Relaxed surfaces of CaTiB2O6 (R-3)

Miller indices refer to the conventional cell with roughly a = 4.8 Å, c = 15.8 Å. A slab's termination, or an adsorbate's site, needn't be the most stable one. Unless it was free, the lattice is the bulk crystal's, which may come from another functional.

A (01-12) slab (6 B, 3 Ca, 18 O and 3 Ti atoms), relaxed in r2SCAN:
30
Lattice="4.8164 0 0 0 5.8978 0 0 0 28.166" pbc="T T F"
O 1.158 4.937 8.998
B 4.626 4.915 9.238
O 3.79 0.118 9.357
O 3.947 3.767 9.575
Ti 2.46 4.89 10.331
Ca 4.782 1.879 10.521
O 1.893 3.159 11.121
O 1.032 5.849 11.389
O 3.549 5.431 11.975
B 0.078 5.296 12.214
B 2.397 2.638 12.298
O 3.755 2.551 12.477
O 1.549 2.109 13.236
O 0.512 4.671 13.361
Ti 0 2.947 14.083
Ca 2.408 5.896 14.083
O 4.305 1.223 14.805
O 3.267 3.785 14.93
O 1.062 3.343 15.689
B 2.419 3.256 15.868
B 4.739 0.598 15.952
O 1.268 0.463 16.191
O 3.784 0.045 16.777
O 2.923 2.735 17.045
Ca 0.034 4.015 17.645
Ti 2.356 1.004 17.835
O 0.87 2.126 18.591
O 1.026 5.775 18.809
B 0.19 0.979 18.928
O 3.658 0.957 19.168

A (10-14) slab (8 B, 4 Ca, 24 O and 4 Ti atoms), relaxed in r2SCAN:
40
Lattice="4.8164 0 0 0 7.6146 0 0 0 25.5288" pbc="T T F"
O 4.458 6.944 7.726
O 1.042 3.355 7.879
B 0.075 0.44 8.291
O 1.465 0.719 8.386
O 3.555 3.923 8.367
Ca 2.454 6.131 8.423
B 0.091 4.046 8.574
Ti 2.416 2.349 8.697
O 4.038 1.348 8.966
O 0.551 4.94 9.538
O 1.929 2.572 10.473
O 3.279 6.348 10.686
Ca 4.762 1.462 11.295
B 2.445 3.571 11.312
Ti 0.028 5.339 11.31
O 1.067 6.991 11.283
O 3.801 3.661 11.405
B 2.427 7.101 11.464
O 1.597 4.345 12.036
O 2.927 0.422 12.328
O 4.298 5.668 13.201
O 0.812 1.745 13.493
O 3.424 2.429 14.124
B 4.797 6.603 14.065
Ti 2.38 0.751 14.219
B 4.779 2.519 14.217
Ca 2.462 4.628 14.233
O 1.342 6.714 14.246
O 3.945 7.357 14.843
O 0.48 3.518 15.056
O 1.857 1.15 15.991
O 3.187 4.741 16.562
Ti 4.808 3.741 16.831
B 2.317 2.044 16.955
O 0.944 5.37 17.143
Ca 4.771 7.574 17.106
O 3.669 2.167 17.162
B 2.333 5.65 17.238
O 1.367 2.735 17.649
O 2.767 6.76 17.803

A (10-17) slab (24 B, 12 Ca, 72 O and 12 Ti atoms), relaxed in r2SCAN:
120
Lattice="9.6328 0 0 -2.4082 11.0352 0 0 0 26.8157" pbc="T T F"
O 6.062 8.406 7.622
O 1.184 8.146 7.654
O -1.132 8.602 7.752
Ca -2.267 10.501 7.874
B 0.172 8.953 8.033
O 3.717 8.562 8.104
B 4.967 9.049 8.153
O -0.567 4.341 8.423
O 4.689 4.106 8.468
O 6.268 5.838 8.745
Ti 2.454 7.333 8.709
Ti 7.299 7.369 8.715
O 0.325 10.177 8.655
O 5.278 10.284 8.72
B 4.93 5.369 8.781
B 0.009 5.462 8.805
O 1.401 5.685 8.803
O 3.966 6.224 9.32
Ca 7.136 3.663 9.39
O -0.765 6.54 9.358
O 0.881 0.882 9.469
Ca 2.627 3.835 9.531
O 5.747 0.933 9.613
O 3.476 1.619 9.941
O 8.318 1.645 9.955
B 0.045 1.807 10.066
B 4.826 1.79 10.132
Ti 2.476 0.022 10.326
O 1.995 8.076 10.343
O 6.702 8.159 10.288
Ti 7.196 0.094 10.416
O 0.596 2.885 10.707
O 5.292 2.878 10.829
B 2.485 9.309 10.796
O -1.037 9.442 10.842
B 7.241 9.34 10.851
O 3.828 9.461 10.908
O 1.596 10.245 11.226
O 6.414 10.296 11.325
Ca 4.74 7.291 11.44
O 8.044 4.442 11.517
Ca -0.002 7.378 11.511
O 3.239 4.479 11.667
O 1.029 5.285 11.983
O 5.849 5.26 11.959
O 1.937 0.749 12.105
B 7.215 5.399 12.053
O 6.694 0.8 12.194
B 2.382 5.432 12.158
Ti -0.015 3.647 12.369
Ti 4.819 3.655 12.495
O 7.734 6.545 12.603
B 2.398 1.878 12.738
O 2.896 6.578 12.708
B 7.204 1.922 12.791
O 3.748 2.069 12.946
O 8.567 2.086 12.879
O 1.511 2.776 13.29
Ca 0.031 0.042 13.404
O 6.373 2.854 13.377
O 5.668 8.184 13.438
Ca 2.377 10.996 13.412
O 0.897 8.261 13.526
O -1.339 8.969 13.869
O 3.474 8.951 13.936
B 4.837 9.115 14.025
O -0.488 4.46 14.108
B 0.01 9.159 14.078
O 4.307 4.492 14.213
Ti 7.222 7.382 14.32
Ti 2.423 7.391 14.446
O 5.347 10.238 14.622
B 0.027 5.605 14.658
O 0.471 10.288 14.711
B 4.826 5.638 14.763
O 1.38 5.753 14.833
O 6.192 5.778 14.857
O -0.831 6.559 15.149
Ca 2.41 3.66 15.304
O 3.997 6.596 15.299
Ca 7.301 3.747 15.376
O 5.627 0.741 15.491
O 0.812 0.793 15.59
O 8.213 1.577 15.907
O 3.445 1.595 15.974
B -0.077 1.729 16.02
B 4.801 1.698 15.964
O 6.749 8.159 15.986
O 1.812 8.152 16.109
Ti 4.845 10.943 16.399
O 5.339 2.878 16.528
O 0.413 2.962 16.473
Ti -0.068 11.015 16.49
B 2.363 9.23 16.75
B 7.215 9.247 16.684
O -1.068 9.419 16.874
O 3.723 9.393 16.86
O 6.294 10.104 17.203
Ca -0.219 7.203 17.285
O 1.527 10.155 17.347
Ca 4.905 7.375 17.426
O 3.173 4.497 17.458
O 8.075 4.814 17.496
O 1.007 5.352 18.013
B 2.4 5.576 18.01
B 7.111 5.668 18.035
O 6.763 0.753 18.095
Ti -0.045 3.704 18.107
Ti 4.742 3.668 18.101
O 5.773 5.2 18.071
O 2.083 0.861 18.16
O 7.352 6.932 18.347
O 2.975 6.697 18.393
B 7.074 1.988 18.662
O 8.324 2.475 18.712
B 2.236 2.085 18.783
Ca 4.675 0.536 18.941
O 3.541 2.436 19.063
O 5.979 2.631 19.194
O 1.224 2.892 19.162

A (2-1-16) slab (12 B, 6 Ca, 36 O and 6 Ti atoms), relaxed in r2SCAN with the first 24 atoms held:
60
Lattice="7.6146 0 0 -3.0465 7.7661 0 0 0 27.4141" pbc="T T F"
O 2.15 5.446 11.466
B 2.027 6.769 11.818
B -2.027 6.673 12.062
O 0.896 0.229 12.414
O -1.073 5.888 12.666
Ca 3.046 1.195 12.824
Ti 6.854 1.195 12.824
O 0.253 2.874 12.811
O 2.793 7.283 12.836
O 4.12 4.268 12.981
O 5.197 2.161 13.233
B 5.073 3.484 13.585
B 1.02 3.387 13.829
O 0.896 4.71 14.181
O 1.973 2.603 14.433
O 5.84 3.997 14.603
Ti -0.761 5.676 14.591
Ca 3.046 5.676 14.591
O 0.253 7.354 14.578
O 7.166 0.982 14.748
O -2.418 6.642 15
B 0.505 0.198 15.352
B 4.066 0.102 15.596
O 3.943 1.424 15.948
O 2.797 7.086 8.618
B 2.321 5.821 8.903
O 0.926 5.887 9.038
O 4.992 1.673 9.158
O 3.154 4.792 9.208
O 2.409 0.842 9.349
Ti 4.1 0.05 9.368
Ca 0.099 0.305 9.485
O 0.863 2.581 9.62
B 2.073 2.135 9.918
B 5.611 2.257 10.222
O 5.499 3.587 10.518
O 2.913 2.679 10.89
Ca 0.113 4.357 10.904
Ti 3.807 4.443 10.943
O 6.434 1.439 10.972
O 4.853 6.195 10.99
O 1.089 7.585 11.201
O 1.957 7.052 16.213
O 1.24 0.676 16.424
O -0.341 5.432 16.442
Ti 2.286 2.427 16.472
Ca 5.98 2.514 16.51
O 3.18 4.192 16.524
O 0.594 3.284 16.896
B 0.482 4.614 17.192
B 4.02 4.736 17.496
O 5.23 4.29 17.795
Ca -1.621 6.565 17.929
Ti 1.993 6.821 18.046
O 3.684 6.029 18.065
O 2.939 2.079 18.206
O 1.101 5.197 18.256
O 5.167 0.984 18.376
B 3.772 1.05 18.511
O 0.25 7.551 18.796
